Relaxed structures from a DFT study of the fcc Rh(111) / about 5 Å of melt-quenched TiN / fcc Rh(111) junction

They can include metastable forms and reference structures, such as a clean host or a free molecule. Learned potentials proposed many of the starting structures, and made any amorphous part.

The stack (N17Rh120Ti17), relaxed in r2SCAN under constraints:
154
Lattice="9.31 0 0 -4.655 8.0626 0 0 0 38" pbc="T T F"
Rh 3.103 0 6.5
Rh 7.758 0 6.5
Rh 0.776 1.344 6.5
Rh 5.431 1.344 6.5
Rh -1.552 2.688 6.5
Rh 3.103 2.688 6.5
Rh 0.776 4.031 6.5
Rh 5.431 4.031 6.5
Rh -1.552 5.375 6.5
Rh 3.103 5.375 6.5
Rh -3.879 6.719 6.5
Rh 0.776 6.719 6.5
Rh 1.552 0 8.694
Rh 6.207 0 8.694
Rh -0.776 1.344 8.694
Rh 3.879 1.344 8.694
Rh 1.552 2.688 8.694
Rh 6.207 2.688 8.694
Rh -0.776 4.031 8.694
Rh 3.879 4.031 8.694
Rh -3.103 5.375 8.694
Rh 1.552 5.375 8.694
Rh -0.776 6.719 8.694
Rh 3.879 6.719 8.694
Rh 0.016 0.001 10.848
Rh 6.976 1.346 10.846
Rh 0.006 2.692 10.848
Rh 4.651 0 10.871
Rh 2.333 1.346 10.861
Rh 4.645 2.693 10.879
Rh 2.327 4.032 10.864
Rh 6.98 4.032 10.853
Rh 0.007 5.371 10.865
Rh 4.651 5.371 10.868
Rh -2.322 6.719 10.858
Rh 2.326 6.715 10.854
Rh 7.788 0.002 12.979
Rh 0.784 1.357 13.047
Rh -1.551 2.701 13.01
Rh -1.53 5.385 13.036
Rh 5.43 6.702 13.043
Rh 3.098 0.001 13.092
Rh 5.429 1.341 13.063
Rh 3.098 2.692 13.095
Rh 0.778 4.039 13.091
Rh 5.428 4.026 13.078
Rh 3.08 5.369 13.093
Rh 0.772 6.709 13.061
Rh -0.773 1.38 15.215
Rh -3.071 5.351 15.244
Rh 1.627 8.04 15.168
Rh 3.834 1.342 15.318
Rh 1.516 2.69 15.285
Rh 6.251 2.671 15.295
Rh -0.778 4.035 15.339
Rh 3.837 4.036 15.329
Rh 3.885 6.693 15.279
Rh -3.173 8.039 15.252
Rh -0.803 6.719 15.4
Rh 1.494 5.394 15.496
Ti 5.318 0.059 17.259
Ti 8.404 0.031 17.391
N 3.887 1.389 17.393
Ti 5.381 2.84 17.445
N 3.795 4.086 17.403
Ti 5.094 5.643 17.363
Ti 2.307 0.085 17.547
Ti -0.769 2.688 17.613
Ti -0.828 5.449 17.678
Ti 2.124 5.271 17.817
N 0.602 1.101 18.09
Ti 2.316 2.647 18.126
N 0.58 3.974 18.191
N -2.511 6.375 18.25
N 6.902 1.072 18.284
N 7.026 3.777 18.401
N 3.537 6.556 18.633
N 0.648 6.725 18.65
N 2.665 0.968 19.606
N 2.555 3.886 19.737
Ti 2.033 7.574 19.702
Ti -2.671 5.209 19.924
Ti 6.756 2.339 20.025
Ti 0.819 0.621 20.235
N -0.556 2.28 20.329
Ti 0.449 3.961 20.314
Ti 3.855 5.32 20.254
Ti -0.763 7.537 20.282
N 5.328 0.95 20.448
N 5.278 3.797 20.4
N -0.833 5.458 20.415
N -3.756 6.729 20.526
Ti 3.812 2.381 20.551
N 2.624 6.561 21.326
Rh -1.213 2.586 22.326
Rh 5.687 1.253 22.481
Rh 5.678 3.931 22.474
Rh -1.238 5.282 22.469
Rh 1.028 6.642 22.531
Rh -3.598 6.651 22.526
Rh 3.375 8.007 22.513
Rh 1.074 1.286 22.635
Rh -1.291 7.988 22.6
Rh 1.091 3.918 22.713
Rh 3.354 5.272 22.721
Rh 3.323 2.613 22.789
Rh 6.478 2.606 24.69
Rh -2.831 5.279 24.718
Rh -0.536 1.253 24.754
Rh 4.155 1.251 24.842
Rh -0.536 3.939 24.757
Rh 4.156 3.969 24.835
Rh -0.512 6.623 24.753
Rh 4.161 6.65 24.824
Rh -2.85 7.97 24.8
Rh 1.808 7.991 24.791
Rh 1.79 2.59 24.917
Rh 1.793 5.296 24.881
Rh 2.588 1.255 27.022
Rh 7.239 1.266 26.967
Rh 0.244 2.615 27.026
Rh 4.929 2.596 27.012
Rh -2.068 3.949 26.971
Rh 2.594 3.956 27.026
Rh 0.24 5.299 27.002
Rh 4.923 5.297 26.997
Rh -2.079 6.634 26.991
Rh 2.587 6.646 27.012
Rh -4.403 7.989 26.993
Rh 0.262 7.973 26.99
Rh 1.034 1.262 29.168
Rh 5.689 1.262 29.168
Rh -1.294 2.605 29.168
Rh 3.361 2.605 29.168
Rh 1.034 3.949 29.168
Rh 5.689 3.949 29.168
Rh -1.294 5.293 29.168
Rh 3.361 5.293 29.168
Rh -3.621 6.637 29.168
Rh 1.034 6.637 29.168
Rh -1.294 7.981 29.168
Rh 3.361 7.981 29.168
Rh -0.518 1.262 31.363
Rh 4.137 1.262 31.363
Rh 1.809 2.605 31.363
Rh 6.464 2.605 31.363
Rh -0.518 3.949 31.363
Rh 4.137 3.949 31.363
Rh -2.845 5.293 31.363
Rh 1.809 5.293 31.363
Rh -0.518 6.637 31.363
Rh 4.137 6.637 31.363
Rh -2.845 7.981 31.363
Rh 1.809 7.981 31.363

The stack (N17Rh120Ti17), relaxed in r2SCAN under constraints:
154
Lattice="9.31 0 0 -4.655 8.0626 0 0 0 38" pbc="T T F"
Rh 3.103 0 6.5
Rh 7.758 0 6.5
Rh 0.776 1.344 6.5
Rh 5.431 1.344 6.5
Rh -1.552 2.688 6.5
Rh 3.103 2.688 6.5
Rh 0.776 4.031 6.5
Rh 5.431 4.031 6.5
Rh -1.552 5.375 6.5
Rh 3.103 5.375 6.5
Rh -3.879 6.719 6.5
Rh 0.776 6.719 6.5
Rh 1.552 0 8.694
Rh 6.207 0 8.694
Rh -0.776 1.344 8.694
Rh 3.879 1.344 8.694
Rh 1.552 2.688 8.694
Rh 6.207 2.688 8.694
Rh -0.776 4.031 8.694
Rh 3.879 4.031 8.694
Rh -3.103 5.375 8.694
Rh 1.552 5.375 8.694
Rh -0.776 6.719 8.694
Rh 3.879 6.719 8.694
Rh 7.002 1.339 10.843
Rh 4.643 2.687 10.826
Rh -2.314 4.036 10.844
Rh 0.005 0.009 10.877
Rh 2.317 1.341 10.873
Rh 0.012 2.689 10.875
Rh 2.312 4.037 10.858
Rh 0.012 5.375 10.897
Rh 4.65 5.392 10.863
Rh -2.328 6.718 10.867
Rh 2.327 6.713 10.871
Rh 0 8.047 10.852
Rh 5.45 1.332 12.949
Rh -1.511 2.681 13.024
Rh 3.088 2.684 13.022
Rh 5.438 4.04 12.965
Rh -1.556 8.054 13.044
Rh -1.555 5.367 13.091
Rh 3.083 5.38 13.071
Rh -3.877 6.731 13.073
Rh 0.765 6.719 13.144
Rh 3.086 8.038 13.074
Rh 0.777 1.322 13.165
Rh 0.774 4.037 13.159
Rh 6.217 2.7 15.048
Rh 3.908 1.376 15.113
Rh 3.888 4.002 15.168
Rh 6.137 5.346 15.249
Rh 8.459 1.296 15.323
Rh 3.856 6.71 15.347
Rh 6.157 0.055 15.421
Rh 1.569 2.715 15.398
Rh -0.799 3.983 15.365
Rh 1.527 5.415 15.426
Rh -0.822 6.705 15.361
Rh 1.572 0.065 15.484
N 5.082 1.147 16.827
N 5.595 4.811 17.149
N -1.808 7.428 17.065
N -1.119 3.591 17.393
Ti 3.179 1.506 17.516
Ti 0.003 1.924 17.501
Ti 3.385 4.548 17.475
N 1.694 5.86 17.472
Ti -3.905 6.779 17.547
N 1.773 2.888 17.565
Ti 6.015 2.861 17.553
Ti -1.831 5.413 17.57
Ti 2.925 7.518 17.6
Ti 0.236 7.342 17.813
Ti 0.626 4.373 18.296
N 4.215 3.034 18.589
N -0.099 0.321 18.664
N 3.823 5.957 18.882
N 6.266 0.13 19.069
N -0.364 5.867 19.175
N 3.2 0.752 19.359
N -2.93 5.894 19.459
N -0.134 2.792 19.566
N 6.457 2.899 19.63
Ti 7.809 1.373 19.986
Ti 4.93 1.529 20.033
N 1.924 4.335 20.031
Ti 4.906 4.358 19.955
Ti 2.035 6.238 19.975
Ti 1.831 2.45 20.071
Ti -1.471 4.238 20.191
Ti 4.89 7.121 20.175
Ti -1.517 7.101 20.25
N 3.188 7.282 21.206
Rh 4.052 3.093 22.126
Rh 1.676 4.435 22.131
Rh 6.328 1.77 22.326
Rh -0.674 3.132 22.323
Rh 4.041 5.717 22.258
Rh -0.678 5.796 22.335
Rh 4.021 0.434 22.357
Rh 8.727 0.546 22.361
Rh 1.704 1.746 22.36
Rh 6.339 4.461 22.358
Rh -2.938 7.17 22.379
Rh 1.584 7.156 22.379
Rh 2.47 3.124 24.494
Rh 7.123 3.127 24.55
Rh 0.154 4.448 24.534
Rh 4.76 4.467 24.518
Rh 2.449 5.799 24.538
Rh 2.47 0.435 24.592
Rh 7.116 0.44 24.581
Rh 0.143 1.763 24.57
Rh 4.789 1.797 24.564
Rh -2.193 5.805 24.561
Rh 4.779 7.141 24.593
Rh 0.145 7.159 24.554
Rh 3.235 1.786 26.748
Rh 5.57 3.12 26.744
Rh -1.414 4.465 26.749
Rh 3.234 4.465 26.727
Rh 0.899 5.808 26.744
Rh 5.566 5.8 26.748
Rh 0.904 0.436 26.76
Rh 5.555 0.434 26.755
Rh 7.893 1.787 26.754
Rh 0.913 3.136 26.757
Rh -1.428 7.149 26.768
Rh 3.227 7.153 26.755
Rh 4.011 0.436 28.918
Rh 8.666 0.436 28.918
Rh 1.683 1.78 28.918
Rh 6.338 1.78 28.918
Rh -0.644 3.124 28.918
Rh 4.011 3.124 28.918
Rh 1.683 4.467 28.918
Rh 6.338 4.467 28.918
Rh -0.644 5.811 28.918
Rh 4.011 5.811 28.918
Rh -2.972 7.155 28.918
Rh 1.683 7.155 28.918
Rh 2.459 0.436 31.113
Rh 7.114 0.436 31.113
Rh 0.132 1.78 31.113
Rh 4.787 1.78 31.113
Rh 2.459 3.124 31.113
Rh 7.114 3.124 31.113
Rh 0.132 4.467 31.113
Rh 4.787 4.467 31.113
Rh -2.196 5.811 31.113
Rh 2.459 5.811 31.113
Rh 0.132 7.155 31.113
Rh 4.787 7.155 31.113

The stack (N17Rh120Ti17), relaxed in r2SCAN under constraints:
154
Lattice="9.31 0 0 -4.655 8.0626 0 0 0 38" pbc="T T F"
Rh 3.103 0 6.5
Rh 7.758 0 6.5
Rh 0.776 1.344 6.5
Rh 5.431 1.344 6.5
Rh -1.552 2.688 6.5
Rh 3.103 2.688 6.5
Rh 0.776 4.031 6.5
Rh 5.431 4.031 6.5
Rh -1.552 5.375 6.5
Rh 3.103 5.375 6.5
Rh -3.879 6.719 6.5
Rh 0.776 6.719 6.5
Rh 1.552 0 8.694
Rh 6.207 0 8.694
Rh -0.776 1.344 8.694
Rh 3.879 1.344 8.694
Rh 1.552 2.688 8.694
Rh 6.207 2.688 8.694
Rh -0.776 4.031 8.694
Rh 3.879 4.031 8.694
Rh -3.103 5.375 8.694
Rh 1.552 5.375 8.694
Rh -0.776 6.719 8.694
Rh 3.879 6.719 8.694
Rh 6.984 1.34 10.839
Rh 2.327 6.715 10.849
Rh 4.648 0.003 10.865
Rh 2.336 1.343 10.882
Rh 0.01 2.688 10.857
Rh 4.653 2.685 10.863
Rh 2.326 4.025 10.857
Rh 6.979 4.035 10.853
Rh -0.009 5.378 10.873
Rh 4.666 5.373 10.859
Rh -2.324 6.729 10.873
Rh -4.633 8.057 10.865
Rh 5.428 1.35 13.042
Rh 7.752 2.686 12.999
Rh 5.427 4.015 13.045
Rh 3.122 5.369 13.013
Rh 0.765 6.716 13.045
Rh 3.127 8.058 12.987
Rh 3.1 0.014 13.147
Rh 0.797 1.352 13.075
Rh 3.082 2.688 13.104
Rh 0.776 4.038 13.07
Rh -1.574 5.392 13.069
Rh -3.881 6.724 13.12
Rh 6.257 0.002 15.151
Rh -0.774 1.37 15.193
Rh -0.861 4.024 15.244
Rh 6.213 2.672 15.344
Rh 3.894 4.027 15.268
Rh 6.178 5.348 15.266
Rh 1.625 5.408 15.264
Rh -0.794 6.702 15.332
Rh 3.896 1.367 15.442
Rh 1.525 2.707 15.417
Rh 3.872 6.672 15.37
Rh 1.518 0.018 15.451
Ti 0.415 5.043 17.22
Ti 5.195 0.168 17.281
Ti 3.893 8.053 17.319
Ti -1.125 2.774 17.432
N 0.905 2.894 17.391
N -0.616 6.672 17.431
N 1.203 0.094 17.585
Ti 2.484 1.598 17.626
Ti 5.113 3.017 17.598
Ti -2.537 6.441 17.649
Ti 3.43 5.28 17.665
N 6.94 1.221 17.942
N 5.572 4.871 17.964
N 3.313 3.428 18.268
N 1.621 5.465 18.708
N 4.393 1.256 18.754
N -0.662 4.072 18.974
N 3.992 6.803 18.962
Ti 1.459 3.514 19.234
N -2.226 6.624 19.646
Ti 6.217 1.152 19.799
N 2.008 1.647 19.799
Ti 0.516 0.218 19.976
Ti 5.364 5.312 19.957
Ti -0.367 5.745 20.093
Ti 3.887 2.803 20.229
N 5.877 3.175 20.174
Ti 2.501 6.353 20.231
Ti 3.396 0.186 20.289
N 8.227 1.287 20.313
N 0.748 7.467 20.31
Ti -1.465 3.183 20.513
N 3.375 4.597 20.558
N 5.15 6.806 21.402
Rh 5.94 0.012 22.267
Rh 8.303 1.403 22.424
Rh 5.928 2.788 22.368
Rh 1.297 5.421 22.448
Rh 1.384 0.107 22.519
Rh 3.652 1.426 22.497
Rh 1.298 2.772 22.481
Rh 3.592 4.131 22.509
Rh -0.958 4.228 22.513
Rh 6.005 5.448 22.568
Rh -0.997 6.798 22.563
Rh 3.604 6.815 22.604
Rh 5.206 1.415 24.648
Rh 2.856 0.094 24.749
Rh 7.491 0.098 24.684
Rh 0.519 1.428 24.688
Rh 2.846 2.771 24.72
Rh 7.505 2.766 24.674
Rh 0.538 4.085 24.723
Rh 5.18 4.096 24.695
Rh 0.542 6.791 24.723
Rh -1.8 5.451 24.76
Rh 2.858 5.465 24.753
Rh 5.197 6.799 24.806
Rh 4.425 0.078 26.911
Rh 9.064 0.088 26.918
Rh 2.083 1.42 26.921
Rh 6.732 1.423 26.897
Rh -0.246 2.763 26.912
Rh 4.413 2.76 26.901
Rh 2.087 4.107 26.924
Rh 6.741 4.102 26.913
Rh -0.23 5.446 26.92
Rh 4.414 5.448 26.929
Rh -2.56 6.797 26.942
Rh 2.082 6.803 26.918
Rh 1.312 0.078 29.086
Rh 5.967 0.078 29.086
Rh 3.639 1.422 29.086
Rh 8.294 1.422 29.086
Rh 1.312 2.766 29.086
Rh 5.967 2.766 29.086
Rh -1.016 4.109 29.086
Rh 3.639 4.109 29.086
Rh 1.312 5.453 29.086
Rh 5.967 5.453 29.086
Rh -1.016 6.797 29.086
Rh 3.639 6.797 29.086
Rh 2.863 0.078 31.28
Rh 7.518 0.078 31.28
Rh 0.536 1.422 31.28
Rh 5.191 1.422 31.28
Rh 2.863 2.766 31.28
Rh 7.518 2.766 31.28
Rh 0.536 4.109 31.28
Rh 5.191 4.109 31.28
Rh -1.792 5.453 31.28
Rh 2.863 5.453 31.28
Rh 0.536 6.797 31.28
Rh 5.191 6.797 31.28

One of the parted halves (N17Rh60Ti17), relaxed in r2SCAN with the first 24 atoms held:
94
Lattice="9.31 0 0 -4.655 8.0626 0 0 0 38" pbc="T T F"
Rh 3.103 0 6.5
Rh 7.758 0 6.5
Rh 0.776 1.344 6.5
Rh 5.431 1.344 6.5
Rh -1.552 2.688 6.5
Rh 3.103 2.688 6.5
Rh 0.776 4.031 6.5
Rh 5.431 4.031 6.5
Rh -1.552 5.375 6.5
Rh 3.103 5.375 6.5
Rh -3.879 6.719 6.5
Rh 0.776 6.719 6.5
Rh 1.552 0 8.694
Rh 6.207 0 8.694
Rh -0.776 1.344 8.694
Rh 3.879 1.344 8.694
Rh 1.552 2.688 8.694
Rh 6.207 2.688 8.694
Rh -0.776 4.031 8.694
Rh 3.879 4.031 8.694
Rh -3.103 5.375 8.694
Rh 1.552 5.375 8.694
Rh -0.776 6.719 8.694
Rh 3.879 6.719 8.694
Rh 6.977 1.346 10.846
Rh 0.001 2.688 10.845
Rh 0.014 0.002 10.853
Rh 4.654 0 10.865
Rh 2.334 1.349 10.866
Rh 4.648 2.69 10.879
Rh 2.327 4.027 10.863
Rh 6.974 4.037 10.86
Rh 0 5.366 10.86
Rh 4.649 5.367 10.865
Rh -2.324 6.723 10.865
Rh 2.332 6.714 10.852
Rh 7.79 0.017 12.992
Rh -1.566 2.718 13.017
Rh 0.759 6.714 13.031
Rh 5.432 6.682 13.038
Rh 3.103 0.011 13.089
Rh 5.435 1.338 13.056
Rh 0.791 1.351 13.051
Rh 3.113 2.703 13.119
Rh 0.763 4.015 13.052
Rh 5.425 4.028 13.101
Rh -1.542 5.395 13.06
Rh 3.094 5.372 13.075
Rh -0.767 1.417 15.227
Rh 1.624 7.982 15.174
Rh 3.842 1.384 15.34
Rh 1.527 2.699 15.274
Rh 6.24 2.663 15.298
Rh 1.493 5.378 15.253
Rh 3.882 6.703 15.283
Rh -3.189 8.017 15.252
Rh -0.763 4.044 15.389
Rh 3.835 4.064 15.443
Rh -3.06 5.325 15.351
Rh -0.768 6.733 15.387
Ti 5.51 0.555 17.189
Ti 8.592 0.302 17.327
Ti 2.378 0.372 17.322
Ti 5.247 5.935 17.417
Ti 5.472 3.227 17.529
Ti 2.249 5.708 17.514
N 3.937 1.654 17.585
Ti -0.524 2.949 17.643
N 3.836 4.392 17.563
Ti -0.729 5.705 17.687
N 0.844 1.366 18.155
N 7.181 1.456 18.278
N 0.844 4.335 18.281
Ti 2.591 3.012 18.419
N -2.084 4.136 18.448
N -2.231 6.837 18.405
N 0.759 7.076 18.442
N 3.638 6.829 18.573
Ti 2.145 7.865 19.621
Ti -0.614 7.822 19.829
Ti 7.042 2.675 19.923
Ti 0.954 0.859 20.078
N 2.745 1.28 20.147
Ti -2.521 5.617 20.057
Ti 0.673 4.34 20.218
N 2.666 4.03 20.267
N 5.474 1.174 20.364
N -0.316 2.653 20.373
Ti 3.897 5.848 20.373
N -0.664 5.941 20.481
Ti 4.206 2.707 20.616
N 5.627 4.026 20.583
N -3.764 6.992 20.604
N 2.623 6.855 21.071

One of the parted halves (Rh60), relaxed in r2SCAN with the first 24 atoms held:
60
Lattice="9.31 0 0 -4.655 8.0626 0 0 0 38" pbc="T T F"
Rh 1.034 1.262 29.168
Rh 5.689 1.262 29.168
Rh -1.294 2.605 29.168
Rh 3.361 2.605 29.168
Rh 1.034 3.949 29.168
Rh 5.689 3.949 29.168
Rh -1.294 5.293 29.168
Rh 3.361 5.293 29.168
Rh -3.621 6.637 29.168
Rh 1.034 6.637 29.168
Rh -1.294 7.981 29.168
Rh 3.361 7.981 29.168
Rh -0.518 1.262 31.363
Rh 4.137 1.262 31.363
Rh 1.809 2.605 31.363
Rh 6.464 2.605 31.363
Rh -0.518 3.949 31.363
Rh 4.137 3.949 31.363
Rh -2.845 5.293 31.363
Rh 1.809 5.293 31.363
Rh -0.518 6.637 31.363
Rh 4.137 6.637 31.363
Rh -2.845 7.981 31.363
Rh 1.809 7.981 31.363
Rh 1.037 1.262 22.642
Rh 5.693 1.262 22.642
Rh -1.29 2.606 22.644
Rh 3.365 2.605 22.642
Rh 1.037 3.949 22.642
Rh 5.693 3.95 22.642
Rh -1.29 5.293 22.642
Rh 3.365 5.293 22.642
Rh -3.617 6.637 22.642
Rh 1.038 6.637 22.642
Rh -1.29 7.981 22.642
Rh 3.365 7.981 22.642
Rh -0.516 1.262 24.794
Rh 4.139 1.262 24.793
Rh 1.812 2.605 24.794
Rh 6.466 2.606 24.793
Rh -0.516 3.95 24.794
Rh 4.139 3.949 24.793
Rh -2.844 5.294 24.794
Rh 1.811 5.293 24.793
Rh -0.516 6.637 24.793
Rh 4.139 6.637 24.793
Rh -2.843 7.981 24.793
Rh 1.811 7.981 24.794
Rh 2.586 1.262 26.984
Rh 7.241 1.262 26.984
Rh 0.259 2.605 26.984
Rh 4.914 2.606 26.984
Rh -2.069 3.95 26.984
Rh 2.586 3.949 26.984
Rh 0.259 5.293 26.984
Rh 4.914 5.293 26.984
Rh -2.069 6.637 26.984
Rh 2.586 6.637 26.984
Rh -4.396 7.981 26.984
Rh 0.259 7.981 26.984

One of the parted halves (Rh60), relaxed in r2SCAN with the first 24 atoms held:
60
Lattice="9.31 0 0 -4.655 8.0626 0 0 0 38" pbc="T T F"
Rh 3.103 0 6.5
Rh 7.758 0 6.5
Rh 0.776 1.344 6.5
Rh 5.431 1.344 6.5
Rh -1.552 2.688 6.5
Rh 3.103 2.688 6.5
Rh 0.776 4.031 6.5
Rh 5.431 4.031 6.5
Rh -1.552 5.375 6.5
Rh 3.103 5.375 6.5
Rh -3.879 6.719 6.5
Rh 0.776 6.719 6.5
Rh 1.552 0 8.694
Rh 6.207 0 8.694
Rh -0.776 1.344 8.694
Rh 3.879 1.344 8.694
Rh 1.552 2.688 8.694
Rh 6.207 2.688 8.694
Rh -0.776 4.031 8.694
Rh 3.879 4.031 8.694
Rh -3.103 5.375 8.694
Rh 1.552 5.375 8.694
Rh -0.776 6.719 8.694
Rh 3.879 6.719 8.694
Rh 4.654 0 10.879
Rh 9.309 0 10.879
Rh 2.327 1.343 10.879
Rh 6.981 1.344 10.879
Rh -0.001 2.687 10.879
Rh 4.654 2.687 10.879
Rh 2.327 4.031 10.879
Rh 6.982 4.031 10.879
Rh -0.001 5.375 10.879
Rh 4.654 5.375 10.879
Rh -2.328 6.718 10.879
Rh 2.327 6.718 10.879
Rh 3.101 -0.001 13.069
Rh 7.756 0 13.07
Rh 0.774 1.343 13.069
Rh 5.429 1.343 13.07
Rh 3.101 2.687 13.07
Rh 7.756 2.687 13.07
Rh 0.774 4.031 13.07
Rh 5.429 4.031 13.07
Rh -1.554 5.374 13.07
Rh 3.101 5.375 13.07
Rh 0.774 6.718 13.07
Rh 5.429 6.718 13.07
Rh 1.547 -0.001 15.22
Rh 6.202 -0.001 15.221
Rh 3.875 1.343 15.221
Rh 8.53 1.344 15.221
Rh 1.548 2.687 15.221
Rh 6.203 2.687 15.221
Rh -0.78 4.031 15.221
Rh 3.874 4.031 15.221
Rh 1.548 5.375 15.221
Rh 6.202 5.375 15.221
Rh -0.779 6.718 15.221
Rh 3.876 6.718 15.221

One of the parted halves (N17Rh60Ti17), relaxed in r2SCAN with the first 24 atoms held:
94
Lattice="9.31 0 0 -4.655 8.0626 0 0 0 38" pbc="T T F"
Rh 4.011 0.436 28.918
Rh 8.666 0.436 28.918
Rh 1.683 1.78 28.918
Rh 6.338 1.78 28.918
Rh -0.644 3.124 28.918
Rh 4.011 3.124 28.918
Rh 1.683 4.467 28.918
Rh 6.338 4.467 28.918
Rh -0.644 5.811 28.918
Rh 4.011 5.811 28.918
Rh -2.972 7.155 28.918
Rh 1.683 7.155 28.918
Rh 2.459 0.436 31.113
Rh 7.114 0.436 31.113
Rh 0.132 1.78 31.113
Rh 4.787 1.78 31.113
Rh 2.459 3.124 31.113
Rh 7.114 3.124 31.113
Rh 0.132 4.467 31.113
Rh 4.787 4.467 31.113
Rh -2.196 5.811 31.113
Rh 2.459 5.811 31.113
Rh 0.132 7.155 31.113
Rh 4.787 7.155 31.113
N 5.029 1.254 17.022
N -1.868 7.298 17.038
N 5.394 4.761 17.054
N -1.207 3.559 17.273
N 1.641 5.942 17.34
Ti 3.154 1.246 17.42
N 1.776 2.725 17.511
Ti 5.983 2.885 17.579
Ti -1.917 5.397 17.572
Ti 5.396 6.704 17.63
Ti -0.04 1.997 17.676
Ti 3.439 4.516 17.693
Ti 2.819 7.439 17.778
Ti 0.137 7.335 17.932
Ti 0.621 4.436 18.165
N 9.123 0.292 18.639
N 4.05 3.085 18.839
N 3.767 5.925 18.958
N -0.422 5.791 19.149
N 6.251 0.055 19.179
N 3.356 0.602 19.252
N -2.99 5.945 19.363
N -0.079 2.728 19.498
N 6.456 2.89 19.541
Ti 2.084 2.566 19.88
N 1.81 4.391 19.933
Ti 7.804 1.307 20.023
Ti 4.951 1.524 20.014
Ti 4.992 4.389 20.049
Ti 1.967 6.267 20.109
Ti -1.354 4.13 20.163
Ti 4.877 7.142 20.198
Ti -1.543 7.032 20.268
N 3.205 7.292 21.264
Rh 4.033 3.08 22.109
Rh 1.659 4.407 22.104
Rh 1.706 1.747 22.287
Rh 6.325 1.77 22.333
Rh -0.676 3.131 22.327
Rh 6.353 4.458 22.347
Rh 4.041 5.713 22.284
Rh -0.67 5.795 22.311
Rh 4.015 0.436 22.353
Rh 8.74 0.564 22.387
Rh -2.943 7.172 22.376
Rh 1.583 7.162 22.423
Rh 2.467 3.124 24.468
Rh 0.153 4.448 24.532
Rh 4.767 4.462 24.512
Rh 2.449 5.797 24.55
Rh 2.467 0.445 24.576
Rh 7.12 0.444 24.594
Rh 0.153 1.771 24.57
Rh 4.787 1.795 24.564
Rh 7.117 3.127 24.557
Rh -2.195 5.809 24.561
Rh 4.778 7.14 24.597
Rh 0.135 7.156 24.556
Rh 3.233 1.787 26.747
Rh 5.568 3.121 26.746
Rh -1.412 4.467 26.747
Rh 3.233 4.459 26.722
Rh 0.898 5.808 26.748
Rh 5.566 5.799 26.749
Rh 0.907 0.436 26.76
Rh 5.552 0.435 26.757
Rh 7.896 1.79 26.758
Rh 0.915 3.137 26.756
Rh -1.432 7.154 26.766
Rh 3.227 7.151 26.756

One of the parted halves (N17Rh60Ti17, net moment 4.9 μB), relaxed in r2SCAN with the first 24 atoms held:
94
Lattice="9.31 0 0 -4.655 8.0626 0 0 0 38" pbc="T T F"
Rh 4.011 0.436 28.918
Rh 8.666 0.436 28.918
Rh 1.683 1.78 28.918
Rh 6.338 1.78 28.918
Rh -0.644 3.124 28.918
Rh 4.011 3.124 28.918
Rh 1.683 4.467 28.918
Rh 6.338 4.467 28.918
Rh -0.644 5.811 28.918
Rh 4.011 5.811 28.918
Rh -2.972 7.155 28.918
Rh 1.683 7.155 28.918
Rh 2.459 0.436 31.113
Rh 7.114 0.436 31.113
Rh 0.132 1.78 31.113
Rh 4.787 1.78 31.113
Rh 2.459 3.124 31.113
Rh 7.114 3.124 31.113
Rh 0.132 4.467 31.113
Rh 4.787 4.467 31.113
Rh -2.196 5.811 31.113
Rh 2.459 5.811 31.113
Rh 0.132 7.155 31.113
Rh 4.787 7.155 31.113
N 5.037 1.26 17.029
N -1.858 7.308 17.047
N 5.402 4.772 17.057
N -1.201 3.569 17.264
N 1.65 5.963 17.347
Ti 3.161 1.257 17.428
N 1.774 2.724 17.499
Ti 5.992 2.892 17.578
Ti -1.904 5.404 17.569
Ti -0.046 1.998 17.654
Ti 3.447 4.533 17.694
Ti 5.417 6.712 17.651
Ti 2.837 7.482 17.762
Ti 0.153 7.336 17.923
Ti 0.626 4.436 18.162
N -0.16 0.296 18.654
N 4.053 3.096 18.83
N 3.783 5.935 18.96
N -0.41 5.802 19.147
N 6.26 0.065 19.182
N 3.346 0.624 19.264
N -2.973 5.937 19.378
N -0.085 2.741 19.484
N 6.46 2.9 19.538
Ti 2.072 2.563 19.876
N 1.818 4.392 19.924
Ti 7.818 1.328 20.02
Ti 4.956 1.532 20.008
Ti 4.994 4.394 20.049
Ti 1.987 6.271 20.085
Ti -1.356 4.151 20.159
Ti 4.882 7.146 20.211
Ti -1.533 7.043 20.267
N 3.206 7.285 21.268
Rh 4.034 3.08 22.108
Rh 1.66 4.409 22.091
Rh 1.705 1.748 22.286
Rh 6.326 1.77 22.329
Rh -0.677 3.132 22.324
Rh 4.041 5.711 22.287
Rh -0.671 5.794 22.312
Rh 4.017 0.436 22.352
Rh 8.738 0.564 22.385
Rh 6.352 4.457 22.351
Rh -2.94 7.172 22.378
Rh 1.582 7.159 22.417
Rh 2.467 3.125 24.465
Rh 0.154 4.448 24.531
Rh 4.767 4.461 24.514
Rh 2.449 5.797 24.548
Rh 2.467 0.446 24.575
Rh 7.119 0.443 24.592
Rh 0.153 1.772 24.568
Rh 4.787 1.795 24.563
Rh 7.118 3.126 24.556
Rh -2.195 5.809 24.561
Rh 4.778 7.14 24.597
Rh 0.135 7.156 24.555
Rh 3.233 1.788 26.745
Rh 5.569 3.12 26.744
Rh -1.411 4.467 26.745
Rh 3.233 4.46 26.72
Rh 0.898 5.808 26.745
Rh 5.566 5.799 26.747
Rh 0.907 0.436 26.758
Rh 5.552 0.435 26.755
Rh 7.896 1.789 26.755
Rh 0.916 3.137 26.753
Rh -1.432 7.154 26.764
Rh 3.227 7.151 26.754
